Relaxed structures from a DFT study of the gas-phase ligand exchange BCl3 + SiH3N(CH3)2 → BCl2N(CH3)2 + SiH3Cl

They can include metastable forms and fragments. Learned potentials proposed many of the starting structures.

The reactants' complex (1 B, 2 C, 3 Cl, 9 H, 1 N and 1 Si atoms, singlet), relaxed in ωB97X-D3(BJ):
17
pbc="F F F"
Cl -2.7 0.477 -0.864
B -1.011 -0.094 -1.273
Cl -0.967 -1.894 -1.69
Cl -0.289 0.897 -2.637
C -0.701 -0.55 1.243
H -1.56 0.059 1.545
H -1.042 -1.561 0.993
H 0.033 -0.591 2.062
N -0.066 0.066 0.038
C 0.212 1.503 0.336
H 0.723 1.582 1.305
H 0.841 1.931 -0.453
H -0.743 2.044 0.365
Si 1.516 -0.831 -0.239
H 1.348 -2.227 0.196
H 2.436 -0.14 0.7
H 1.97 -0.67 -1.627
